Relaxed structures from a DFT study of O at the coincidence interface of Cu(111) with Ta-terminated rock-salt TaN(111)

They can include metastable forms and reference structures, such as a clean host or a free molecule. Learned potentials proposed many of the starting structures, and made any amorphous part.

A periodic cell (Cu90N27OTa36), relaxed in r2SCAN with the first 31 atoms held:
154
Lattice="8.849 2.1896 0 -6.3207 6.5687 0 -0.1344 -0.0832 24.7872" pbc="T T T"
N 7.215 2.768 20.003
N 2.068 4.055 20.027
N 5.17 4.877 20.002
N -0.067 6.263 20.035
N 3.069 7.155 19.972
N 1.239 1.227 20.11
N 4.241 1.917 20.127
N -2.952 5.534 20.111
N -0.879 3.367 20.163
Ta 1.726 5.855 21.244
Ta 2.958 0.715 21.276
Ta 5.993 1.456 21.348
Ta 3.802 3.659 21.331
Ta 0.859 2.966 21.392
Ta -4.254 4.325 21.374
Ta -1.238 5.134 21.383
Ta -6.3 6.526 21.372
Ta -2.135 2.138 21.494
Cu 2.815 2.217 23.488
Cu 1.881 4.418 23.471
Cu -4.516 6.466 23.514
Cu 0.386 6.465 23.469
Cu 2.893 6.743 23.49
Cu -1.986 6.762 23.5
Cu 0.352 1.827 23.629
Cu 7.64 2.165 23.6
Cu 5.226 2.514 23.591
Cu -0.539 4.129 23.614
Cu -2.955 4.54 23.603
Cu 4.375 4.782 23.573
Cu -2.065 2.259 23.967
Cu 3.118 3.796 0.814
Cu -0.724 5.92 0.812
Cu 1.805 5.966 0.798
Cu 3.032 8.193 0.82
Cu 1.832 1.558 0.898
Cu 4.298 1.595 0.875
Cu 0.625 3.707 0.919
Cu -3.225 6 0.893
Cu 4.354 6.069 0.878
Cu 0.438 8.126 0.882
Cu -0.715 1.539 1.044
Cu -1.947 3.815 1.04
Cu 5.556 3.805 1.01
Cu 0.513 5.242 2.911
Cu 3.036 5.246 2.894
Cu -0.776 7.413 2.948
Cu 1.766 7.432 2.898
Cu 0.538 0.85 3.008
Cu 3.041 0.863 3.002
Cu 1.805 3.042 2.974
Cu 4.282 3.039 2.983
Cu 6.817 3.032 3.004
Cu -0.727 3.052 3.021
Cu -4.555 5.267 2.951
Cu -2.018 5.271 3
Cu 5.552 5.263 3.001
Cu -2.049 2.322 5.03
Cu 5.524 2.306 5.032
Cu 8.068 2.305 5.026
Cu -3.321 4.532 5.036
Cu -0.776 4.526 5.034
Cu 1.747 4.519 4.997
Cu 4.251 4.517 5.011
Cu 0.473 6.698 4.994
Cu 2.993 6.707 4.981
Cu 0.498 2.318 5.058
Cu 3.007 2.32 5.088
Cu -4.575 6.701 5.089
Cu -2.056 6.708 5.084
Cu 5.483 3.776 7.037
Cu 4.203 5.998 7.041
Cu -0.801 1.567 7.065
Cu -2.074 3.802 7.056
Cu 0.472 3.795 7.077
Cu 2.958 3.799 7.12
Cu -0.818 5.984 7.119
Cu 1.701 5.983 7.069
Cu 0.446 8.135 7.078
Cu 2.972 8.147 7.123
Cu 1.714 1.595 7.181
Cu 4.242 1.6 7.17
Cu -3.351 5.974 7.176
Cu -0.818 3.025 9.035
Cu 6.706 3.018 9.047
Cu 5.427 5.29 8.986
Cu 0.451 5.27 9.145
Cu 0.421 0.791 9.219
Cu 4.157 3.123 9.193
Cu -2.08 5.248 9.221
Cu 2.914 5.297 9.167
Cu 1.67 7.43 9.212
Cu 2.975 0.873 9.266
Cu 1.644 3.051 9.255
Cu -4.615 5.219 9.255
Cu -0.825 7.461 9.251
Cu -2.23 2.348 10.848
Cu -0.623 4.368 11.078
Cu 4.204 4.855 11.198
Cu 0.265 2.086 11.3
Cu 7.657 2.305 11.289
Cu 5.243 2.583 11.316
Cu -4.492 6.626 11.326
Cu -1.995 6.806 11.34
Cu 2.81 2.351 11.382
Cu 1.765 4.529 11.364
Cu 0.394 6.609 11.382
Cu 2.883 6.892 11.367
O -2.281 4.069 12.283
Ta -3.983 4.56 13.295
Ta -1.871 2.338 13.364
Ta 0.243 0.163 13.453
Ta 6.035 1.526 13.548
Ta 3.944 3.727 13.518
Ta -1.098 5.247 13.532
Ta 3.125 0.872 13.564
Ta 1.055 3.072 13.551
Ta 1.866 5.954 13.643
N 3.713 5.57 14.643
N 5.739 3.366 14.652
N 1.502 7.779 14.699
N -0.307 1.822 14.781
N -2.382 3.98 14.802
N -4.452 6.131 14.775
N 2.64 2.491 14.949
N 0.466 4.661 14.943
N -1.578 6.871 14.941
Ta 2.347 4.341 16.003
Ta 0.243 6.516 16.022
Ta 4.488 2.175 16.13
Ta 7.269 2.769 16.146
Ta 5.179 4.927 16.133
Ta 3.075 7.121 16.134
Ta 1.264 1.179 16.177
Ta -0.829 3.372 16.243
Ta -2.938 5.558 16.225
N 3.127 0.88 17.19
N 1.063 3.049 17.251
N -1.08 5.272 17.267
N 3.772 3.75 17.486
N 1.739 5.861 17.51
N -0.299 7.973 17.49
N -0.014 -0.036 17.607
N -2.114 2.149 17.633
N -4.224 4.335 17.606
Ta -0.274 1.841 18.704
Ta 2.54 2.343 18.711
Ta 5.425 3.085 18.716
Ta -2.366 3.999 18.704
Ta 0.362 4.527 18.704
Ta -4.464 6.226 18.668
Ta -1.755 6.786 18.708
Ta 3.376 5.331 18.892
Ta 1.258 7.524 18.893

A periodic cell (Cu91N27OTa36), relaxed in r2SCAN with the first 31 atoms held:
155
Lattice="8.849 2.1896 0 -6.3207 6.5687 0 -0.1344 -0.0832 24.7872" pbc="T T T"
N 7.215 2.768 20.003
N 2.068 4.055 20.027
N 5.17 4.877 20.002
N -0.067 6.263 20.035
N 3.069 7.155 19.972
N 1.239 1.227 20.11
N 4.241 1.917 20.127
N -2.952 5.534 20.111
N -0.879 3.367 20.163
Ta 1.726 5.855 21.244
Ta 2.958 0.715 21.276
Ta 5.993 1.456 21.348
Ta 3.802 3.659 21.331
Ta 0.859 2.966 21.392
Ta -4.254 4.325 21.374
Ta -1.238 5.134 21.383
Ta -6.3 6.526 21.372
Ta -2.135 2.138 21.494
Cu 2.815 2.217 23.488
Cu 1.881 4.418 23.471
Cu -4.516 6.466 23.514
Cu 0.386 6.465 23.469
Cu 2.893 6.743 23.49
Cu -1.986 6.762 23.5
Cu 0.352 1.827 23.629
Cu 7.64 2.165 23.6
Cu 5.226 2.514 23.591
Cu -0.539 4.129 23.614
Cu -2.955 4.54 23.603
Cu 4.375 4.782 23.573
Cu -2.065 2.259 23.967
Cu 3.2 3.774 0.794
Cu -0.65 5.903 0.814
Cu 1.882 5.941 0.792
Cu -5.744 5.977 0.814
Cu 1.909 1.531 0.876
Cu 4.381 1.573 0.878
Cu 0.707 3.68 0.884
Cu -3.148 5.982 0.886
Cu 4.437 6.049 0.876
Cu 0.523 8.096 0.892
Cu -0.646 1.516 1.02
Cu -1.865 3.802 1.033
Cu 5.636 3.777 1.018
Cu 1.938 3.004 2.935
Cu -4.418 5.227 2.947
Cu 0.644 5.196 2.889
Cu 3.17 5.205 2.881
Cu -0.643 7.37 2.95
Cu 1.903 7.384 2.89
Cu 0.67 0.811 2.968
Cu 3.176 0.824 2.983
Cu -0.595 3.014 2.99
Cu 4.415 3.002 2.977
Cu 6.95 2.991 2.991
Cu -1.888 5.232 3
Cu 5.686 5.228 2.998
Cu 8.257 2.249 4.986
Cu -1.864 2.272 5.008
Cu 0.684 2.264 5.008
Cu 5.707 2.255 5.015
Cu -3.139 4.474 5.047
Cu -0.593 4.466 5.015
Cu 1.932 4.459 4.966
Cu 4.437 4.466 5.005
Cu 0.662 6.63 4.969
Cu 3.186 6.643 4.975
Cu 3.195 2.265 5.052
Cu -4.384 6.648 5.053
Cu -1.867 6.649 5.075
Cu -0.568 1.508 7.012
Cu 0.712 3.725 7.037
Cu 5.715 3.724 7.018
Cu 1.945 5.885 7.046
Cu 0.683 8.055 7.013
Cu 1.958 1.529 7.124
Cu 4.478 1.521 7.135
Cu -1.841 3.731 7.059
Cu 3.195 3.728 7.08
Cu -5.632 5.88 7.068
Cu -0.567 5.899 7.106
Cu 4.446 5.915 7.079
Cu -3.112 5.905 7.165
Cu 6.977 2.935 8.96
Cu -0.483 2.968 9.002
Cu 5.741 5.2 9.047
Cu 0.705 0.719 9.101
Cu 4.436 3.035 9.111
Cu 1.958 7.27 9.085
Cu 1.965 2.979 9.204
Cu -4.336 5.123 9.246
Cu 0.734 5.142 9.192
Cu -1.759 5.177 9.205
Cu 3.22 5.168 9.209
Cu -0.55 7.348 9.182
Cu 3.225 0.789 9.254
Cu -1.744 2.232 10.819
Cu 8.161 2.121 10.949
Cu 5.596 2.37 11.073
Cu 0.744 2.01 11.198
Cu -0.349 4.198 11.277
Cu -2.786 4.439 11.293
Cu 4.642 4.658 11.29
Cu -4.332 6.479 11.336
Cu 0.579 6.525 11.343
Cu 3.203 2.304 11.352
Cu 2.079 4.43 11.39
Cu -1.823 6.716 11.361
Cu 3.139 6.65 11.374
O 7.264 2.78 12.675
Ta -1.977 2.52 13.338
Ta 0.288 0.2 13.408
Ta 5.908 1.467 13.538
Ta 0.996 3.08 13.546
Ta -4.094 4.568 13.508
Ta -1.158 5.277 13.535
Ta 3.08 0.876 13.569
Ta 3.881 3.741 13.578
Ta 1.79 5.959 13.661
N 5.686 3.353 14.64
N 1.434 7.799 14.656
N -0.345 1.841 14.769
N -2.426 3.993 14.821
N 3.629 5.526 14.792
N 0.402 4.667 14.941
N -4.54 6.205 14.856
N 2.598 2.486 14.958
N -1.65 6.877 14.98
Ta 2.248 4.327 15.98
Ta 4.457 2.175 16.15
Ta 7.235 2.761 16.097
Ta 0.213 6.521 16.059
Ta 2.953 7.149 16.146
Ta 1.215 1.222 16.224
Ta -0.874 3.381 16.245
Ta 5.213 4.877 16.165
Ta -2.95 5.593 16.199
N 3.092 0.877 17.21
N 1.017 3.07 17.285
N -1.12 5.282 17.286
N 3.735 3.779 17.458
N -4.253 4.339 17.544
N 1.723 5.851 17.522
N -0.319 7.995 17.517
N -0.033 -0.027 17.614
N -2.105 2.13 17.657
Ta -0.285 1.831 18.713
Ta 2.538 2.356 18.709
Ta 5.388 3.109 18.721
Ta -2.386 3.999 18.697
Ta 0.339 4.541 18.715
Ta -4.468 6.211 18.667
Ta -1.776 6.801 18.721
Ta 3.377 5.334 18.888
Ta 1.256 7.529 18.905

A periodic cell (Cu91N27OTa36), relaxed in r2SCAN with the first 31 atoms held:
155
Lattice="8.849 2.1896 0 -6.3207 6.5687 0 -0.1344 -0.0832 24.7872" pbc="T T T"
N 7.215 2.768 20.003
N 2.068 4.055 20.027
N 5.17 4.877 20.002
N -0.067 6.263 20.035
N 3.069 7.155 19.972
N 1.239 1.227 20.11
N 4.241 1.917 20.127
N -2.952 5.534 20.111
N -0.879 3.367 20.163
Ta 1.726 5.855 21.244
Ta 2.958 0.715 21.276
Ta 5.993 1.456 21.348
Ta 3.802 3.659 21.331
Ta 0.859 2.966 21.392
Ta -4.254 4.325 21.374
Ta -1.238 5.134 21.383
Ta -6.3 6.526 21.372
Ta -2.135 2.138 21.494
Cu 2.815 2.217 23.488
Cu 1.881 4.418 23.471
Cu -4.516 6.466 23.514
Cu 0.386 6.465 23.469
Cu 2.893 6.743 23.49
Cu -1.986 6.762 23.5
Cu 0.352 1.827 23.629
Cu 7.64 2.165 23.6
Cu 5.226 2.514 23.591
Cu -0.539 4.129 23.614
Cu -2.955 4.54 23.603
Cu 4.375 4.782 23.573
Cu -2.065 2.259 23.967
Cu 3.159 3.819 0.804
Cu -0.684 5.949 0.809
Cu -5.784 6.03 0.804
Cu 1.845 5.992 0.79
Cu 1.869 1.585 0.884
Cu 4.338 1.621 0.876
Cu 0.669 3.736 0.902
Cu -3.184 6.032 0.875
Cu 4.397 6.099 0.859
Cu 0.477 8.15 0.887
Cu -0.681 1.567 1.033
Cu -1.903 3.844 1.02
Cu 5.59 3.825 1.01
Cu -4.487 5.313 2.921
Cu 0.582 5.287 2.893
Cu 3.108 5.291 2.876
Cu 1.836 7.474 2.884
Cu 0.603 0.897 2.98
Cu 3.108 0.91 2.979
Cu -0.662 3.099 2.993
Cu 1.874 3.088 2.951
Cu 4.35 3.083 2.983
Cu 6.879 3.074 2.996
Cu -1.952 5.319 2.972
Cu 5.619 5.309 2.979
Cu -0.708 7.459 2.951
Cu -1.963 2.386 5.002
Cu 0.589 2.384 5.015
Cu 5.617 2.372 5.039
Cu 8.158 2.368 4.998
Cu -3.231 4.596 5.001
Cu -0.684 4.592 4.993
Cu 1.848 4.584 4.967
Cu 4.348 4.58 5
Cu -4.482 6.767 5.043
Cu 0.576 6.762 4.977
Cu 3.094 6.768 4.955
Cu 3.102 2.384 5.066
Cu -1.962 6.775 5.056
Cu -0.699 1.655 7.015
Cu -1.963 3.883 7.009
Cu 0.595 3.884 7.018
Cu 5.595 3.867 7.044
Cu 1.843 6.061 7.044
Cu 4.328 6.073 7.026
Cu 1.832 1.676 7.123
Cu 3.087 3.878 7.099
Cu -5.761 6.033 7.063
Cu -3.237 6.06 7.119
Cu -0.682 6.073 7.07
Cu 0.567 8.218 7.069
Cu 4.358 1.675 7.162
Cu -0.661 3.14 8.965
Cu 6.835 3.134 9.03
Cu 5.568 5.415 8.998
Cu 0.526 0.882 9.092
Cu -1.913 5.374 9.097
Cu 0.627 5.374 9.094
Cu 3.082 0.948 9.244
Cu 1.812 3.157 9.171
Cu 4.3 3.204 9.202
Cu -4.515 5.337 9.183
Cu 3.083 5.375 9.185
Cu 1.813 7.519 9.186
Cu -0.686 7.571 9.243
Cu -2.025 2.507 10.821
Cu -0.543 4.57 10.974
Cu 0.502 2.211 11.061
Cu 7.846 2.44 11.226
Cu -3.068 4.772 11.171
Cu 2.977 2.376 11.335
Cu 5.435 2.665 11.306
Cu 1.946 4.556 11.327
Cu 4.438 4.907 11.29
Cu -4.555 6.742 11.332
Cu -1.875 6.883 11.336
Cu 0.554 6.729 11.366
Cu 3.005 6.893 11.365
O -0.74 3.453 12.691
Ta 6.685 4.297 13.336
Ta 0.139 0.061 13.505
Ta 3.068 0.81 13.545
Ta 5.942 1.466 13.533
Ta 1.11 2.992 13.497
Ta 3.873 3.644 13.525
Ta -4.136 4.466 13.489
Ta -1.211 5.294 13.463
Ta 1.79 5.896 13.648
N -0.359 1.788 14.679
N -2.418 3.913 14.691
N 5.604 3.237 14.816
N 0.364 4.558 14.8
N 3.593 5.398 14.806
N -4.514 6.149 14.815
N 1.362 7.729 14.785
N 2.624 2.464 14.966
N -1.615 6.86 14.959
Ta 2.156 4.341 16.031
Ta 0.249 6.336 16.024
Ta -0.877 3.334 16.118
Ta 3.038 7.118 16.139
Ta 1.184 1.181 16.155
Ta 4.394 2.089 16.21
Ta 7.315 2.815 16.175
Ta 5.246 4.972 16.178
Ta -2.942 5.492 16.165
N 3.04 0.794 17.186
N 0.997 3.01 17.277
N -1.125 5.223 17.271
N 3.763 3.797 17.416
N -0.254 7.957 17.421
N -4.245 4.361 17.596
N 1.748 5.872 17.561
N -6.314 6.515 17.611
N -2.117 2.144 17.676
Ta -0.282 1.832 18.717
Ta 2.576 2.354 18.688
Ta 5.39 3.055 18.692
Ta -2.375 4 18.71
Ta 0.35 4.527 18.698
Ta -4.45 6.235 18.693
Ta -1.74 6.82 18.687
Ta 3.385 5.312 18.89
Ta 1.239 7.533 18.897

A periodic cell (Cu91N27OTa36), relaxed in r2SCAN with the first 31 atoms held:
155
Lattice="8.849 2.1896 0 -6.3207 6.5687 0 -0.1344 -0.0832 24.7872" pbc="T T T"
N 7.215 2.768 20.003
N 2.068 4.055 20.027
N 5.17 4.877 20.002
N -0.067 6.263 20.035
N 3.069 7.155 19.972
N 1.239 1.227 20.11
N 4.241 1.917 20.127
N -2.952 5.534 20.111
N -0.879 3.367 20.163
Ta 1.726 5.855 21.244
Ta 2.958 0.715 21.276
Ta 5.993 1.456 21.348
Ta 3.802 3.659 21.331
Ta 0.859 2.966 21.392
Ta -4.254 4.325 21.374
Ta -1.238 5.134 21.383
Ta -6.3 6.526 21.372
Ta -2.135 2.138 21.494
Cu 2.815 2.217 23.488
Cu 1.881 4.418 23.471
Cu -4.516 6.466 23.514
Cu 0.386 6.465 23.469
Cu 2.893 6.743 23.49
Cu -1.986 6.762 23.5
Cu 0.352 1.827 23.629
Cu 7.64 2.165 23.6
Cu 5.226 2.514 23.591
Cu -0.539 4.129 23.614
Cu -2.955 4.54 23.603
Cu 4.375 4.782 23.573
Cu -2.065 2.259 23.967
Cu 3.12 3.804 0.806
Cu -0.718 5.928 0.802
Cu 1.809 5.976 0.788
Cu 3.034 8.205 0.802
Cu 1.836 1.57 0.888
Cu 4.3 1.605 0.865
Cu 0.632 3.716 0.911
Cu -3.219 6.013 0.878
Cu 4.357 6.082 0.862
Cu 0.437 8.135 0.869
Cu -0.714 1.548 1.032
Cu -1.941 3.824 1.025
Cu 5.553 3.814 0.997
Cu -4.548 5.288 2.918
Cu 0.524 5.258 2.893
Cu 3.041 5.263 2.875
Cu -0.767 7.429 2.927
Cu 1.773 7.454 2.869
Cu 0.544 0.872 2.981
Cu 3.049 0.883 2.978
Cu 6.816 3.048 2.98
Cu -0.719 3.067 3.001
Cu 1.813 3.06 2.966
Cu 4.286 3.053 2.966
Cu -2.009 5.287 2.97
Cu 5.555 5.279 2.974
Cu 3.004 6.734 4.938
Cu -2.047 2.343 4.995
Cu 0.506 2.343 5.04
Cu 5.53 2.326 5.01
Cu 8.071 2.339 4.985
Cu -0.76 4.547 4.997
Cu 1.759 4.543 4.986
Cu 4.257 4.535 4.981
Cu -3.312 4.556 4.986
Cu -4.567 6.733 5.038
Cu -2.038 6.734 5.036
Cu 0.497 6.724 4.959
Cu 3.017 2.341 5.077
Cu -0.804 1.61 7.032
Cu -2.063 3.826 6.997
Cu 5.486 3.801 7.01
Cu -0.769 6.021 7.044
Cu 1.735 6.017 7.045
Cu 4.217 6.021 6.984
Cu 0.46 8.166 7.038
Cu 2.962 8.2 7.043
Cu 0.485 3.823 7.061
Cu 2.972 3.822 7.111
Cu -3.332 6.016 7.076
Cu 1.723 1.62 7.164
Cu 4.258 1.615 7.153
Cu 5.438 5.311 8.944
Cu 6.713 3.035 9.002
Cu -0.819 3.062 9.013
Cu -4.688 5.311 9.039
Cu -1.988 5.317 9.036
Cu 0.497 5.301 9.112
Cu 0.394 0.857 9.185
Cu 2.981 0.887 9.248
Cu 1.658 3.073 9.248
Cu 4.171 3.128 9.181
Cu 2.939 5.315 9.159
Cu -0.801 7.491 9.229
Cu 1.679 7.462 9.187
Cu -2.221 2.307 10.825
Cu -3.373 4.695 10.827
Cu -0.647 4.43 11.027
Cu 4.189 4.779 11.212
Cu 0.244 2.146 11.292
Cu 7.701 2.312 11.272
Cu 5.271 2.551 11.302
Cu -4.576 6.73 11.313
Cu -1.993 6.811 11.326
Cu 2.829 2.381 11.386
Cu 1.737 4.534 11.363
Cu 0.422 6.639 11.37
Cu 2.93 6.88 11.36
O -2.274 4.058 12.377
Ta -1.879 2.309 13.389
Ta -4.008 4.539 13.401
Ta 0.226 0.161 13.475
Ta 6.018 1.512 13.54
Ta 3.938 3.709 13.535
Ta 3.11 0.86 13.567
Ta 1.055 3.059 13.555
Ta -1.095 5.252 13.563
Ta 1.852 5.942 13.647
N 5.735 3.341 14.672
N 3.679 5.536 14.7
N 1.477 7.772 14.696
N -0.314 1.821 14.797
N -4.468 6.138 14.819
N -2.388 3.967 14.853
N 2.633 2.478 14.96
N 0.46 4.651 14.952
N -1.576 6.875 14.954
Ta 2.326 4.328 16.019
Ta 0.251 6.505 16.043
Ta 4.477 2.171 16.148
Ta 3.037 7.118 16.149
Ta 1.25 1.175 16.193
Ta 7.273 2.756 16.157
Ta 5.174 4.886 16.157
Ta -0.833 3.368 16.265
Ta -2.931 5.567 16.262
N 3.115 0.883 17.206
N 1.057 3.039 17.27
N -1.076 5.271 17.285
N 3.755 3.747 17.5
N 1.735 5.85 17.529
N -0.303 7.971 17.498
N -0.013 -0.039 17.622
N -2.114 2.144 17.639
N -4.233 4.327 17.587
Ta -0.28 1.836 18.71
Ta 2.541 2.341 18.722
Ta 5.42 3.088 18.717
Ta -2.375 3.996 18.705
Ta 0.361 4.524 18.715
Ta -4.464 6.215 18.671
Ta -1.757 6.788 18.717
Ta 3.377 5.332 18.897
Ta 1.257 7.524 18.9

A periodic cell (Cu90N27OTa36), relaxed in r2SCAN with the first 31 atoms held:
154
Lattice="8.849 2.1896 0 -6.3207 6.5687 0 -0.1344 -0.0832 24.7872" pbc="T T T"
N 7.215 2.768 20.003
N 2.068 4.055 20.027
N 5.17 4.877 20.002
N -0.067 6.263 20.035
N 3.069 7.155 19.972
N 1.239 1.227 20.11
N 4.241 1.917 20.127
N -2.952 5.534 20.111
N -0.879 3.367 20.163
Ta 1.726 5.855 21.244
Ta 2.958 0.715 21.276
Ta 5.993 1.456 21.348
Ta 3.802 3.659 21.331
Ta 0.859 2.966 21.392
Ta -4.254 4.325 21.374
Ta -1.238 5.134 21.383
Ta -6.3 6.526 21.372
Ta -2.135 2.138 21.494
Cu 2.815 2.217 23.488
Cu 1.881 4.418 23.471
Cu -4.516 6.466 23.514
Cu 0.386 6.465 23.469
Cu 2.893 6.743 23.49
Cu -1.986 6.762 23.5
Cu 0.352 1.827 23.629
Cu 7.64 2.165 23.6
Cu 5.226 2.514 23.591
Cu -0.539 4.129 23.614
Cu -2.955 4.54 23.603
Cu 4.375 4.782 23.573
Cu -2.065 2.259 23.967
Cu 3.189 3.815 0.809
Cu -0.655 5.947 0.821
Cu -5.754 6.023 0.816
Cu 1.875 5.986 0.797
Cu 1.898 1.579 0.891
Cu 4.371 1.615 0.887
Cu 0.699 3.73 0.902
Cu -3.155 6.027 0.885
Cu 4.431 6.093 0.872
Cu 0.514 8.145 0.905
Cu -0.652 1.565 1.038
Cu -1.871 3.84 1.03
Cu 5.624 3.818 1.026
Cu -4.432 5.304 2.944
Cu 0.634 5.276 2.904
Cu 3.16 5.284 2.893
Cu 1.891 7.463 2.905
Cu 0.656 0.888 2.994
Cu 3.16 0.901 3
Cu -0.608 3.089 3.008
Cu 1.925 3.08 2.961
Cu 4.398 3.075 2.999
Cu 6.935 3.066 3.016
Cu -1.9 5.308 2.996
Cu 5.674 5.299 3.001
Cu -0.657 7.448 2.967
Cu -1.885 2.372 5.03
Cu 0.665 2.368 5.041
Cu 5.686 2.358 5.048
Cu 8.238 2.355 5.022
Cu -3.159 4.581 5.037
Cu -0.609 4.577 5.019
Cu 1.92 4.571 4.984
Cu 4.419 4.57 5.022
Cu 0.647 6.744 4.993
Cu 3.172 6.759 4.991
Cu 3.172 2.37 5.092
Cu -4.404 6.756 5.08
Cu -1.885 6.757 5.089
Cu -1.873 3.868 7.044
Cu 0.697 3.87 7.043
Cu -0.594 1.637 7.051
Cu 5.679 3.85 7.056
Cu 3.175 3.859 7.122
Cu -5.651 6.035 7.118
Cu -0.586 6.043 7.119
Cu 1.937 6.04 7.065
Cu 4.425 6.052 7.084
Cu 0.656 8.196 7.062
Cu 1.923 1.662 7.181
Cu 4.452 1.656 7.181
Cu -3.131 6.036 7.171
Cu 6.943 3.111 9.012
Cu -0.531 3.153 8.978
Cu 5.712 5.36 9.058
Cu 1.945 7.469 9.133
Cu 0.649 0.915 9.242
Cu 4.394 3.167 9.211
Cu -1.773 5.341 9.194
Cu 0.734 5.33 9.168
Cu 3.201 5.331 9.221
Cu 3.186 0.922 9.27
Cu 1.898 3.129 9.253
Cu -4.368 5.285 9.251
Cu -0.577 7.544 9.255
Cu -1.761 2.444 10.829
Cu 7.949 2.254 11.076
Cu -0.292 4.414 11.183
Cu 3.031 2.333 11.339
Cu 5.56 2.655 11.304
Cu -2.752 4.623 11.307
Cu 4.611 4.891 11.305
Cu -4.344 6.611 11.334
Cu 2.116 4.559 11.378
Cu 0.607 6.681 11.381
Cu -1.798 6.889 11.384
Cu 3.1 6.851 11.381
O -0.259 1.822 12.29
Ta 0.171 0.155 13.439
Ta -1.981 2.306 13.354
Ta 0.975 3.004 13.441
Ta 3.88 3.67 13.489
Ta -4.103 4.531 13.507
Ta -1.144 5.243 13.509
Ta 3.091 0.842 13.562
Ta 6.004 1.508 13.558
Ta 1.79 5.921 13.665
N 5.654 3.345 14.679
N -2.388 3.929 14.745
N 3.616 5.437 14.705
N -0.332 1.797 14.812
N -4.553 6.201 14.817
N 1.478 7.786 14.762
N 2.592 2.503 14.917
N 0.433 4.571 14.873
N -1.633 6.863 14.935
Ta 2.261 4.33 15.998
Ta 0.192 6.454 15.985
Ta 1.254 1.205 16.238
Ta 4.467 2.142 16.152
Ta 7.195 2.788 16.164
Ta -0.873 3.359 16.229
Ta 5.193 4.948 16.157
Ta -2.979 5.518 16.167
Ta 3.078 7.086 16.152
N 3.116 0.834 17.185
N 1.024 3.058 17.28
N -1.127 5.262 17.254
N 3.758 3.758 17.446
N 1.713 5.864 17.501
N -0.295 7.938 17.478
N -4.218 4.338 17.634
N -6.354 6.512 17.558
N -2.13 2.162 17.666
Ta -0.284 1.82 18.703
Ta 2.546 2.344 18.701
Ta 5.407 3.075 18.701
Ta -2.363 4.003 18.718
Ta 0.345 4.536 18.704
Ta -4.479 6.228 18.668
Ta -1.756 6.8 18.711
Ta 3.37 5.321 18.874
Ta 1.257 7.52 18.896
